Relaxed point defects in NaGaSiO4 (P63)

Each is one defect in a periodic cell, named by the atoms that it adds and removes. Nearby atoms may have rearranged, and its site needn't be the most stable one. Unless it was free, the lattice is the bulk crystal's, which may come from another functional.

One O vacancy (Ga18Na18O71Si18), relaxed in r2SCAN:
125
Lattice="8.7241 0 -8.2393 -4.362 7.5553 -8.2393 8.7241 15.1106 -8.2393" pbc="T T T"
O 13.168 20.892 -22.259
Ga 11.424 20.31 -22.191
Na 13.093 17.655 -20.604
O 10.865 20.57 -20.473
Na 8.677 20.181 -19.949
O 11.463 16.581 -19.068
O 14.819 16.802 -19.09
Si 11.584 14.962 -18.965
Si 7.117 12.75 -18.932
Si 7.467 17.711 -18.942
O 7.163 19.177 -18.287
O 10.373 19.342 -18.223
O 7.244 14.124 -18.067
O 10.351 14.32 -18.118
O 8.604 16.939 -18.071
Ga 14.569 15.362 -17.986
Ga 10.343 17.531 -17.975
Na 13.095 12.691 -16.485
Na 8.755 15.131 -16.521
O 9.607 12.079 -16.386
Na 4.317 12.595 -16.402
O 5.875 16.049 -16.32
O 14.584 16.047 -16.3
O 10.9 17.148 -16.28
O 5.009 19.748 -16.308
O 6.393 9.627 -16.205
Na 8.671 10.063 -15.867
Na 4.255 17.631 -15.932
O 11.37 13.484 -14.961
O 5.912 13.739 -14.968
O 14.662 13.758 -14.982
O 8.857 18.245 -14.952
Si 10.043 12.543 -14.889
Si 5.814 15.362 -14.847
Si 14.576 15.381 -14.812
Si 10.32 17.544 -14.81
Si 5.608 20.096 -14.834
Si 5.918 10.009 -14.691
O 4.479 10.755 -14.644
O 2.664 18.529 -14.365
O 8.783 8.264 -14.262
O 8.824 13.404 -14.234
O 4.404 15.849 -14.177
O 7.097 10.984 -14.091
O 13.169 15.835 -14.103
O 5.915 18.672 -14.099
O 2.761 8.399 -13.988
O 10.27 11.163 -14.043
O 7.076 15.945 -14.002
O 10.216 16.155 -13.968
Ga 7.232 7.367 -13.898
O 5.876 8.609 -13.859
Ga 11.806 10.19 -13.857
Ga 7.111 12.804 -13.944
Ga 11.595 14.938 -13.867
Ga 2.821 14.969 -13.924
Ga 7.465 17.737 -13.873
Ga 3.065 10.213 -13.535
Na 8.69 15.12 -12.503
Na 4.364 7.489 -12.38
Na 8.751 10.118 -12.369
O 7.272 6.674 -12.212
O 12.477 10.432 -12.174
O 6.66 13.28 -12.231
O 2.79 14.316 -12.219
O 11.491 14.291 -12.156
Na 4.417 12.746 -11.816
Na 8.741 5.024 -11.692
Si 2.998 10.16 -11.095
O 4.211 4.486 -10.868
O 7.206 8.995 -10.882
O 10.493 9.238 -10.852
O 1.645 9.267 -10.908
O -0.16 12.028 -10.855
O 8.6 12.07 -10.864
O -1.627 9.022 -10.754
Si 7.147 12.789 -10.753
Si 7.434 2.604 -10.702
Si 2.741 5.175 -10.749
Si -1.517 7.402 -10.669
Si 7.278 7.373 -10.742
O 4.267 9.364 -10.429
O 2.838 11.633 -10.394
O 5.996 11.766 -10.201
O 4.276 14.473 -10.069
O 7.137 4.067 -10.036
O 10.365 4.214 -10.006
O 2.867 6.615 -9.994
O -0.098 6.918 -10.011
O 8.651 6.892 -10.003
Ga 5.95 9.958 -9.966
O 5.974 6.801 -9.948
Ga 1.304 12.505 -9.87
Ga 5.591 5.003 -9.776
Ga 1.483 7.814 -9.809
Ga 10.227 7.787 -9.762
Ga 9.976 12.546 -9.751
O 7.203 14.117 -9.818
O 10.331 14.347 -9.81
Ga -2.788 9.969 -9.702
Na 4.372 7.647 -8.459
Na 8.689 0.063 -8.241
Na -0.006 5.071 -8.224
O 6.305 9.544 -8.217
O 4.973 4.76 -8.075
O 1.634 8.464 -8.105
Na 4.367 2.586 -7.57
O 4.408 10.708 -6.772
O -1.794 5.924 -6.747
O 6.95 5.943 -6.743
O 1.611 6.164 -6.73
Si 5.865 9.988 -6.71
Si 5.617 5.015 -6.594
Si 1.499 7.784 -6.627
O 2.696 3.421 -5.878
O 5.917 3.556 -5.943
O 5.807 8.625 -5.823
O 4.48 5.805 -5.729
O 2.703 8.396 -5.723
Ga 2.739 5.233 -5.625
Na 4.353 7.623 -4.216
Na 4.257 2.554 -4.13
O -0.638 2.874 -3.931
O 2.181 5.607 -3.923
O -0.164 1.832 -1.581

F in place of one O atom (FGa18Na18O71Si18, charge -1), loosely relaxed in r2SCAN:
126
Lattice="8.7241 0 -8.2393 -4.362 7.5553 -8.2393 4.362 7.5553 8.2393" pbc="T T T"
Na 4.381 7.48 -12.347
F 5.528 10.697 -11.961
O 4.217 4.44 -10.829
O 7.268 8.963 -10.757
O 1.579 9.255 -10.835
Si 2.745 5.126 -10.713
Si -1.499 7.358 -10.616
Si 7.284 7.351 -10.647
O 4.162 9.285 -10.269
Ga 5.885 10.053 -10.125
O 7.152 4.052 -9.975
O 2.867 6.568 -9.965
O -0.081 6.863 -9.968
O 5.981 6.76 -9.865
Ga 1.495 7.786 -9.754
O 6.133 11.885 -9.796
Ga 5.584 4.969 -9.713
Na 4.422 7.766 -8.508
O 6.21 9.521 -8.276
Na 8.751 0.108 -8.159
Na 0.005 5.026 -8.177
Na 4.426 12.623 -8.215
Na 8.682 4.971 -8.088
O 4.954 4.681 -8.018
O 1.615 8.427 -8.039
Na 8.539 10.012 -7.791
Na -0.062 10.024 -7.552
Na 4.356 2.539 -7.481
Si 5.846 9.946 -6.757
O -1.775 5.847 -6.67
O 6.944 5.888 -6.717
O 1.605 6.117 -6.683
O 4.392 10.688 -6.727
O 5.917 13.716 -6.706
Si 1.501 7.738 -6.566
Si 5.616 4.956 -6.546
O 8.823 3.114 -6.412
O 7.021 10.919 -6.153
O 5.919 3.503 -5.888
O 0.068 8.213 -5.942
O 8.752 8.277 -5.905
O 2.692 3.368 -5.836
O 5.795 8.582 -5.849
O 1.531 11.109 -5.762
O 7.127 0.776 -5.708
O 4.488 5.749 -5.664
Ga 7.174 7.374 -5.668
O 2.709 8.342 -5.66
Ga 7.051 12.693 -5.698
O 8.802 13.285 -5.732
Ga 2.741 5.186 -5.579
Ga -1.486 7.309 -5.588
O -2.845 8.541 -5.597
Ga 3.082 10.147 -5.571
Ga 7.445 2.6 -5.221
Na 4.382 7.592 -4.206
Na 4.287 2.517 -4.092
Na -0.045 10.099 -4.068
Na 8.729 10.069 -4.113
O 7.169 6.714 -3.956
O 6.497 12.931 -3.963
O -0.617 2.879 -3.881
O 2.168 5.551 -3.873
O 11.038 5.702 -3.865
O -1.468 6.647 -3.885
O 3.754 10.392 -3.882
O 2.763 14.228 -3.856
Na 8.826 5.096 -3.514
Na 0.01 5.016 -3.362
Na 4.321 12.579 -3.417
Si 7.338 2.543 -2.81
O 4.214 4.44 -2.586
O 7.108 8.982 -2.572
O 10.457 9.258 -2.573
O -0.093 12.073 -2.572
O 2.749 1.423 -2.489
Si 7.249 7.36 -2.463
O 1.766 9.21 -2.549
Si -1.279 2.597 -2.417
Si 2.766 5.154 -2.407
Si 11.551 5.26 -2.368
Si 3.112 10.113 -2.408
O 7.208 4.041 -2.132
O 8.673 6.897 -1.807
O 1.663 4.179 -1.696
O -0.061 6.821 -1.693
O 2.834 11.583 -1.746
O 6.021 11.738 -1.692
Ga 5.681 4.903 -1.584
O 2.902 6.534 -1.552
O 6.018 6.725 -1.603
O -0.156 1.815 -1.543
O 11.684 6.664 -1.546
Ga 1.507 7.744 -1.467
Ga 10.236 7.805 -1.465
O 4.249 9.329 -1.545
Ga 5.995 9.921 -1.454
O 1.642 14.318 -1.486
Ga 1.594 2.369 -1.416
Ga 1.28 12.513 -1.445
Na 4.416 7.511 -0.016
O 5.212 4.508 0.142
O 1.534 8.449 0.221
O 10.196 8.471 0.233
O 6.541 9.523 0.249
O 0.677 12.118 0.231
O 2.021 1.96 0.311
Si 5.656 4.944 1.648
O 6.991 5.879 1.565
O 1.531 6.145 1.613
O 4.494 10.634 1.558
Si 1.448 7.772 1.701
Si 10.208 7.782 1.712
Si 5.954 9.929 1.716
Si 1.249 12.479 1.71
Si 1.555 2.399 1.829
O 2.773 3.396 2.305
O 4.446 5.797 2.333
O 8.802 8.234 2.436
O 1.546 11.066 2.468
O 2.701 8.351 2.564
O 5.842 8.55 2.572
Ga 2.721 5.188 2.654
Ga 7.226 7.327 2.667
Ga 3.109 10.143 2.664
Na 4.3 7.484 4.057

F in place of one O atom (FGa18Na18O71Si18, atomic moments summing to 0.6 μB), relaxed in r2SCAN:
126
Lattice="8.7241 0 -8.2393 -4.362 7.5553 -8.2393 4.362 7.5553 8.2393" pbc="T T T"
Na 4.336 7.6 -12.521
F 4.2 10.11 -11.664
O 4.208 4.445 -10.866
O 7.067 9.005 -10.774
O 1.903 9.17 -10.765
Si 2.757 5.163 -10.689
Si 7.216 7.386 -10.669
Si 3.179 10.052 -10.35
O 7.154 4.04 -9.988
O -0.089 6.857 -10.039
O 6.005 11.733 -9.919
Ga 5.592 4.979 -9.782
O 2.867 6.501 -9.766
O 5.95 6.785 -9.848
Ga 1.487 7.709 -9.706
Ga 6.021 9.926 -9.577
O 4.237 9.39 -9.34
Na 8.721 5.038 -8.234
Na 4.354 7.392 -8.151
Na 4.421 12.651 -8.156
O 4.898 4.782 -8.101
O 1.475 8.45 -8.038
O 6.671 9.587 -7.916
Na 4.348 2.559 -7.634
Na -0.001 10.087 -7.528
Na 8.805 10.088 -7.491
O 8.891 3.07 -6.9
O 6.922 5.901 -6.752
O -1.725 5.88 -6.695
O 1.576 6.148 -6.706
O 6.014 13.74 -6.699
Si 5.559 5.012 -6.629
Si 1.477 7.767 -6.558
O 4.582 10.721 -6.63
Si 6.023 9.976 -6.472
O 5.79 3.514 -6.044
O 2.694 3.384 -5.885
O 8.81 8.206 -5.864
O 1.581 11.072 -5.898
O 7.128 0.899 -5.762
O 4.448 5.819 -5.751
O 0.097 8.246 -5.828
O 2.77 8.357 -5.762
O -2.875 8.56 -5.772
O 7.12 10.957 -5.758
Ga 7.475 2.768 -5.68
O 5.869 8.579 -5.65
O 8.875 13.344 -5.703
Ga 2.716 5.195 -5.624
Ga 7.221 7.319 -5.62
Ga -1.492 7.353 -5.62
Ga 3.148 10.158 -5.629
Ga 7.12 12.782 -5.59
Na 4.413 2.523 -4.157
Na 4.341 7.567 -4.167
Na -0.013 10.07 -4.081
Na 8.726 10.07 -4.09
O -0.634 2.923 -3.919
O 10.872 5.465 -3.91
O 2.186 5.592 -3.916
O 7.168 6.623 -3.925
O -1.538 6.704 -3.908
O 3.71 10.436 -3.909
O 6.556 13.214 -3.898
O 2.789 14.195 -3.94
Na 4.365 12.587 -3.46
Na 8.696 4.965 -3.444
Na -0.002 5.066 -3.433
O 2.773 1.41 -2.637
O 4.22 4.452 -2.6
O 7.135 8.956 -2.598
O 1.74 9.226 -2.574
O 10.479 9.238 -2.603
O -0.158 11.988 -2.569
Si -1.264 2.593 -2.452
Si 2.759 5.164 -2.451
Si 7.243 7.338 -2.462
Si 2.865 14.902 -2.473
Si 11.465 5.136 -2.427
Si 3.087 10.134 -2.437
O 7.185 4.038 -1.799
O 1.644 4.172 -1.787
O 8.652 6.854 -1.791
O 5.993 11.715 -1.821
O -0.103 6.913 -1.734
O 2.795 11.585 -1.742
O -0.115 1.781 -1.632
O 2.868 6.536 -1.579
O 11.596 6.552 -1.63
O 5.985 6.76 -1.599
O 4.232 9.328 -1.603
O 1.61 14.323 -1.611
Ga 1.639 2.354 -1.534
Ga 5.604 4.965 -1.512
Ga 1.498 7.773 -1.476
Ga 10.217 7.774 -1.52
Ga 5.984 9.906 -1.526
Ga 1.234 12.518 -1.494
Na 4.363 7.555 -0.036
Na 4.346 12.575 0.025
O 2.243 1.943 0.144
O 5.014 4.661 0.189
O 1.582 8.443 0.227
O 10.221 8.457 0.176
O 6.543 9.56 0.184
O 0.64 12.248 0.217
O 6.974 5.89 1.516
O 1.606 6.125 1.542
O 4.497 10.642 1.511
Si 1.611 2.373 1.588
Si 5.636 4.973 1.666
Si 1.499 7.74 1.698
Si 10.234 7.809 1.673
Si 5.962 9.946 1.657
Si 1.283 12.542 1.686
O 2.713 3.352 2.303
O 8.823 8.237 2.388
O 1.57 11.083 2.367
O 4.483 5.747 2.518
O 5.851 8.556 2.498
Ga 2.733 5.155 2.619
Ga 7.24 7.345 2.609
O 2.745 8.337 2.562
Ga 3.124 10.145 2.627
Na 4.396 7.546 4.076
Na 4.356 7.573 8.19

One Ga vacancy (Ga17Na18O72Si18, net moment 1 μB), relaxed in r2SCAN:
125
Lattice="8.7241 0 -8.2393 -4.362 7.5553 -8.2393 8.7241 15.1106 -8.2393" pbc="T T T"
Ga 11.504 20.132 -22.07
O 13.201 20.822 -22.139
Na 8.723 15.202 -20.474
Na 13.213 17.66 -20.342
O 11.047 20.136 -20.3
Na 8.79 20.079 -19.822
O 11.478 16.576 -18.965
Si 7.103 12.656 -18.895
Si 11.705 14.957 -18.808
O 14.863 16.836 -18.804
Si 7.433 17.69 -18.834
Si 7.261 22.421 -18.841
O 10.326 14.317 -18.208
O 7.139 19.151 -18.192
O 7.254 14.068 -18.097
O 8.576 16.894 -17.99
O 10.402 19.292 -17.952
Ga 5.899 15.291 -17.924
Ga 10.316 17.46 -17.858
O 12.96 14.62 -17.83
Ga 14.651 15.31 -17.804
Na 8.755 15.07 -16.511
Na 4.509 12.506 -16.384
Na 13.108 12.614 -16.415
O 9.486 12.275 -16.27
O 6.763 9.534 -16.199
O 6.089 15.951 -16.23
O 10.8 16.939 -16.166
O 5.136 19.616 -16.167
O 14.838 15.925 -16.061
Na 4.316 17.526 -15.96
Na 8.905 10.083 -15.788
Na 4.015 8.694 -15.63
O 4.829 10.831 -14.872
O 11.399 13.487 -14.895
O 13.173 10.705 -14.832
Si 10.061 12.572 -14.774
O 6.01 13.684 -14.793
O 8.903 18.221 -14.769
Si 6.189 10.035 -14.735
O 14.618 13.624 -14.692
Si 5.922 15.31 -14.742
Si 10.341 17.465 -14.693
Si 5.671 20.035 -14.694
O 2.783 13.372 -14.578
Si 14.553 15.238 -14.617
O 2.726 18.435 -14.515
O 4.472 15.855 -14.223
O 8.892 8.143 -14.124
O 7.406 10.918 -14.077
O 10.32 11.122 -14.067
O 13.158 15.84 -14.067
O 5.992 8.633 -13.885
O 8.93 13.405 -13.94
O 5.975 18.648 -13.873
Ga 7.281 7.338 -13.784
Ga 11.823 10.154 -13.751
Ga 7.237 12.719 -13.8
Ga 11.6 14.894 -13.752
O 7.117 15.893 -13.81
Ga 2.952 15.008 -13.713
O 10.264 16.148 -13.743
Ga 7.512 17.681 -13.699
O 2.739 8.057 -13.627
O 1.566 11.303 -13.168
Na 4.389 12.362 -13.08
O 2.807 10.631 -12.778
Na 4.559 7.594 -12.305
Na 8.732 10.074 -12.237
O 7.166 6.68 -12.052
O 12.456 10.385 -12.063
O 6.47 12.809 -12.145
O 11.705 14.189 -12.085
Na 8.767 15.16 -12.139
O 3.24 14.344 -12.047
Na 8.697 4.988 -11.646
Si 2.832 10.212 -11.075
O 1.607 9.19 -10.853
O 4.276 9.515 -10.86
O -1.626 8.923 -10.76
O -0.17 11.946 -10.775
O 7.137 8.932 -10.688
O 10.46 9.211 -10.75
O 8.551 11.968 -10.723
Si 7.063 12.645 -10.642
Si 7.535 2.566 -10.509
Si 2.825 5.034 -10.516
Si 7.245 7.314 -10.549
O 4.281 4.322 -10.371
O 2.733 11.56 -10.203
O 7.21 14.108 -9.963
O 7.289 4.07 -9.928
O 10.375 4.129 -9.942
O 2.905 6.561 -9.941
O -0.074 6.866 -9.851
O 8.668 6.864 -9.884
Ga 5.822 9.928 -9.897
O 6.038 11.721 -9.769
Ga 1.246 12.531 -9.78
O 10.327 14.279 -9.844
O 6.021 6.678 -9.652
Ga 1.513 7.75 -9.719
O 8.642 1.8 -9.606
Ga -2.674 9.873 -9.592
Ga 9.928 12.521 -9.637
Ga 5.744 4.868 -9.425
Na 4.354 7.529 -8.153
O 5.983 9.3 -8.169
Na -0.026 5.024 -8.106
O 1.74 8.418 -8.022
Na 4.313 2.342 -7.692
O 5.476 4.287 -7.665
O 1.753 6.11 -6.723
Si 5.85 9.893 -6.653
O -1.719 5.851 -6.572
Si 1.588 7.719 -6.546
Si 5.82 4.911 -6.212
O 2.808 3.347 -5.922
O 4.543 5.734 -5.654
O 2.8 8.338 -5.653
O 5.882 8.578 -5.669
Ga 2.79 5.137 -5.58
Na 4.163 2.43 -3.994
O 2.162 5.459 -3.902
O -0.56 2.747 -3.757

One interstitial Na atom (Ga6Na7O24Si6), relaxed in r2SCAN with the lattice free:
43
Lattice="0.039 0.0885 -8.4112 -4.4143 -7.6112 0.1014 -4.3934 7.5993 -0.0605" pbc="T T T"
Na -4.325 -2.489 -8.247
O -2.803 0.885 -8.165
O -6.724 2.003 -8.195
O -3.893 4.871 -8.209
Na -4.404 2.549 -7.733
O -6.202 -1.606 -6.833
Si -3.132 5.098 -6.8
O -4.216 -4.409 -6.658
O -2.715 -1.395 -6.745
Si -2.85 0.226 -6.67
Si -7.16 2.441 -6.678
O -2.789 3.627 -6.165
O -5.988 3.421 -6.087
O -4.273 0.695 -5.992
O -1.616 0.872 -5.812
O -7.229 1.086 -5.762
O -4.186 5.794 -5.755
Ga -5.669 -4.938 -5.685
Ga -1.579 -2.374 -5.686
Ga -5.869 -0.17 -5.713
Na -4.449 -7.466 -4.152
Na -4.463 2.276 -4.12
Na -2.758 4.847 -4.14
O -5.879 -0.897 -3.986
O -5.435 -4.422 -3.91
O -2.062 -2.049 -3.946
Na -4.204 -2.531 -3.43
O -2.618 1.628 -2.569
O -4.417 4.486 -2.645
Si -1.511 -2.423 -2.457
Si -5.833 -0.257 -2.461
O -5.938 1.363 -2.547
Si -5.734 -5.002 -2.4
O -4.442 -5.819 -1.84
O -2.613 -3.427 -1.778
O -4.426 -0.757 -1.797
O -7.103 -0.884 -1.651
O -1.442 -1.032 -1.613
O -5.989 -3.64 -1.518
Ga -2.857 0.157 -1.478
Ga -7.111 2.368 -1.54
Ga -3.109 4.962 -1.398
Na -8.719 0.077 -0.191
